Relaxed structures: Fm-3m CdF2(110) on Pbam Ca2SnO4(101)

3 cells of CdF2(110) on 1 of Ca2SnO4(101), with [1-1-2] along [10-1]; the film is strained by +3.9% and +0.4% in the plane and −2.3% along its normal. The learned potential PET-MAD placed the film on the substrate, for up to three pairs of terminations. DFT then relaxed up to 6 Å on each side of the interface, with the rest of the substrate held and the rest of the film rigid, and the same atoms of each slab alone.

The interface (26 Ca, 30 Cd, 60 F, 52 O and 13 Sn atoms), relaxed in r2SCAN+rVV10:
181
Lattice="6.612 0 0 0 9.6804 0 0 0 50.4" pbc="T T F"
O 5.605 3.101 7.192
O 1.818 4.417 7.191
Ca 2.651 6.386 7.414
Ca 3.397 2.906 7.644
Sn 6.514 4.737 7.745
O 0.427 6.706 7.853
O 4.538 5.499 8.344
O 4.245 0.355 8.355
O 1.658 1.763 8.634
Ca 5.302 7.932 8.754
Ca 6 1.692 8.993
Sn 2.438 0.045 9.206
O 2.933 7.764 9.259
O 0.106 4.415 9.783
O 0.433 9.137 9.781
O 4.084 3.009 9.949
Ca 1.092 6.633 10.216
Sn 4.742 4.872 10.383
Ca 1.826 3.113 10.577
O 5.438 6.75 10.788
O 2.655 0.42 11.207
O 2.827 5.352 11.18
O 0.004 1.847 11.386
Ca 3.619 7.895 11.639
Sn 0.641 9.668 11.837
Ca 4.364 1.798 11.976
O 1.336 7.797 12.219
O 5.097 4.365 12.454
O 5.326 9.205 12.584
O 2.471 2.97 12.84
Ca 6.111 6.599 13.03
Sn 3.155 4.84 13.229
Ca 0.199 3.082 13.428
O 3.838 6.711 13.617
O 0.983 0.475 13.874
O 1.212 5.316 14.004
O 4.97 1.871 14.261
Ca 1.997 7.922 14.45
Sn 5.653 0 14.649
Ca 2.697 1.759 14.848
O 6.336 7.81 15.038
O 3.482 4.365 15.294
O 3.711 9.205 15.425
O 0.856 2.97 15.681
Ca 4.495 6.599 15.871
Sn 1.54 4.84 16.07
Ca 5.196 3.082 16.269
O 2.223 6.711 16.458
O 5.98 0.475 16.715
O 6.209 5.316 16.845
O 3.355 1.871 17.102
Ca 0.382 7.922 17.291
Sn 4.038 0 17.49
Ca 1.082 1.759 17.689
O 4.721 7.81 17.879
O 1.867 4.365 18.135
O 2.096 9.205 18.266
O 5.853 2.97 18.522
Ca 2.88 6.599 18.712
Sn 6.536 4.84 18.911
Ca 3.58 3.082 19.11
O 0.608 6.711 19.299
O 4.365 0.475 19.556
O 4.601 5.303 19.654
O 1.749 1.887 19.949
Ca 5.349 7.903 20.144
Sn 2.438 0.018 20.306
Ca 6.077 1.8 20.523
O 3.073 7.835 20.733
O 0.256 4.317 20.962
O 0.418 9.284 20.993
O 4.257 2.921 21.371
Ca 1.259 6.534 21.567
Sn 4.936 4.825 21.703
Ca 2.006 3.035 22.003
O 5.589 6.703 22.125
O 2.699 0.536 22.389
O 2.992 5.248 22.364
O 0.16 1.862 22.917
Sn 0.712 9.618 22.992
Ca 3.683 8.004 23.074
O 1.427 7.872 23.449
Ca 4.461 1.73 23.47
O 5.181 4.305 23.717
O 5.533 9.218 23.987
O 2.776 2.964 24.416
Sn 3.326 4.988 24.421
Ca 6.263 6.687 24.42
O 1.361 5.272 24.718
Ca 0.273 3.303 24.806
O 4.031 6.775 24.897
F 5.329 1.803 25.727
Cd 5.296 9.08 26.201
F 3.132 0.062 26.339
F 5.77 5.182 26.323
Cd 3.233 2.327 26.538
F 0.547 7.776 26.537
F 3.305 4.639 26.673
F 1.113 3.101 26.818
Cd 1.259 5.617 26.854
F 4.556 7.983 28.045
F 6.506 0.165 28.086
Cd 4.609 5.651 28.222
Cd 2.152 8.849 28.165
F 4.549 2.973 28.294
F 2.254 1.456 28.463
Cd 0.074 2.373 28.547
F 2.398 6.575 28.452
F 0.105 4.782 28.647
F 3.476 4.786 30.108
F 1.12 8.123 30.096
Cd 5.564 8.824 30.084
F 3.414 9.525 30.11
Cd 3.429 2.372 30.201
F 5.575 6.514 30.168
F 5.575 1.497 30.285
F 1.286 3.203 30.278
Cd 1.261 5.682 30.271
F 2.33 1.582 32.035
Cd 0.132 2.401 32.037
F 4.546 3.215 32.037
F 0.126 4.809 32.035
Cd 4.54 5.628 32.037
F 2.342 6.442 32.037
F 4.534 8.035 32.035
Cd 2.336 8.855 32.037
F 0.138 9.669 32.037
F 5.636 1.582 33.894
Cd 3.438 2.401 33.895
F 1.24 3.215 33.895
F 3.432 4.809 33.894
Cd 1.234 5.628 33.895
F 5.648 6.442 33.895
F 1.228 8.035 33.894
Cd 5.641 8.855 33.895
F 3.444 9.669 33.895
F 2.33 1.582 35.752
Cd 0.132 2.401 35.753
F 4.546 3.215 35.753
F 0.126 4.809 35.752
Cd 4.54 5.628 35.753
F 2.342 6.442 35.753
F 4.534 8.035 35.752
Cd 2.336 8.855 35.753
F 0.138 9.669 35.753
F 5.636 1.582 37.61
Cd 3.438 2.401 37.611
F 1.24 3.215 37.611
F 3.432 4.809 37.61
Cd 1.234 5.628 37.611
F 5.648 6.442 37.611
F 1.228 8.035 37.61
Cd 5.641 8.855 37.611
F 3.444 9.669 37.611
Cd 0.133 2.4 39.429
Cd 4.541 5.626 39.429
Cd 2.337 8.853 39.429
F 2.327 1.591 39.463
F 4.551 3.203 39.467
F 0.123 4.818 39.463
F 2.348 6.43 39.467
F 4.531 8.045 39.463
F 0.143 9.657 39.467
F 3.46 0.027 41.265
F 5.627 1.542 41.264
F 1.256 3.254 41.265
F 3.423 4.769 41.264
F 5.664 6.481 41.265
F 1.219 7.996 41.264
Cd 3.441 2.398 41.402
Cd 1.237 5.625 41.402
Cd 5.645 8.852 41.402
Cd 0.138 2.397 43
Cd 4.546 5.624 43
Cd 2.342 8.851 43
F 2.236 1.586 43.194
F 4.654 3.211 43.192
F 0.032 4.812 43.194
F 2.45 6.438 43.192
F 4.44 8.039 43.194
F 0.246 9.665 43.192

The strained slab of Fm-3m CdF2(110) alone (30 Cd and 60 F atoms), relaxed in r2SCAN+rVV10:
90
Lattice="6.612 0 0 0 9.6804 0 0 0 30.24" pbc="T T F"
F 5.555 1.581 6.767
F 1.365 3.21 6.766
F 3.351 4.808 6.768
F 5.773 6.437 6.767
F 1.147 8.036 6.768
F 3.569 9.664 6.767
Cd 3.46 2.396 6.946
Cd 1.256 5.623 6.947
Cd 5.664 8.85 6.947
Cd 0.154 2.396 8.556
Cd 4.562 5.623 8.557
Cd 2.359 8.85 8.557
F 0.169 0.026 8.676
F 2.343 1.539 8.675
F 4.577 3.253 8.675
F 0.139 4.765 8.675
F 2.373 6.48 8.676
F 4.548 7.992 8.675
F 5.654 1.59 10.474
Cd 3.461 2.396 10.513
F 1.267 3.203 10.474
F 3.45 4.816 10.475
Cd 1.256 5.623 10.513
F 5.676 6.43 10.475
F 1.246 8.043 10.475
Cd 5.664 8.85 10.513
F 3.472 9.656 10.476
F 2.352 1.579 12.332
Cd 0.153 2.398 12.333
F 4.567 3.212 12.333
F 0.148 4.806 12.332
Cd 4.561 5.625 12.333
F 2.363 6.439 12.333
F 4.556 8.032 12.332
Cd 2.357 8.852 12.333
F 0.159 9.666 12.333
F 5.658 1.579 14.19
Cd 3.459 2.398 14.191
F 1.261 3.212 14.191
F 3.454 4.806 14.19
Cd 1.255 5.625 14.191
F 5.669 6.439 14.191
F 1.25 8.032 14.19
Cd 5.663 8.852 14.191
F 3.465 9.666 14.191
F 2.352 1.579 16.048
Cd 0.153 2.398 16.049
F 4.567 3.212 16.049
F 0.148 4.806 16.048
Cd 4.561 5.625 16.049
F 2.363 6.439 16.049
F 4.556 8.032 16.048
Cd 2.357 8.852 16.049
F 0.159 9.666 16.049
F 5.658 1.579 17.906
Cd 3.459 2.398 17.907
F 1.261 3.212 17.907
F 3.454 4.806 17.906
Cd 1.255 5.625 17.907
F 5.669 6.439 17.907
F 1.25 8.032 17.906
Cd 5.663 8.852 17.907
F 3.465 9.666 17.907
Cd 0.154 2.397 19.725
Cd 4.562 5.623 19.725
Cd 2.358 8.85 19.725
F 2.349 1.588 19.759
F 4.573 3.2 19.763
F 0.145 4.815 19.759
F 2.369 6.427 19.763
F 4.553 8.042 19.759
F 0.165 9.654 19.763
F 3.481 0.024 21.561
F 5.648 1.539 21.56
F 1.277 3.251 21.561
F 3.444 4.766 21.56
F 5.685 6.478 21.561
F 1.24 7.993 21.56
Cd 3.463 2.395 21.698
Cd 1.259 5.622 21.698
Cd 5.667 8.849 21.698
Cd 0.16 2.394 23.296
Cd 4.567 5.621 23.296
Cd 2.364 8.848 23.296
F 2.257 1.583 23.49
F 4.675 3.208 23.488
F 0.053 4.809 23.49
F 2.471 6.435 23.488
F 4.461 8.036 23.49
F 0.267 9.662 23.488
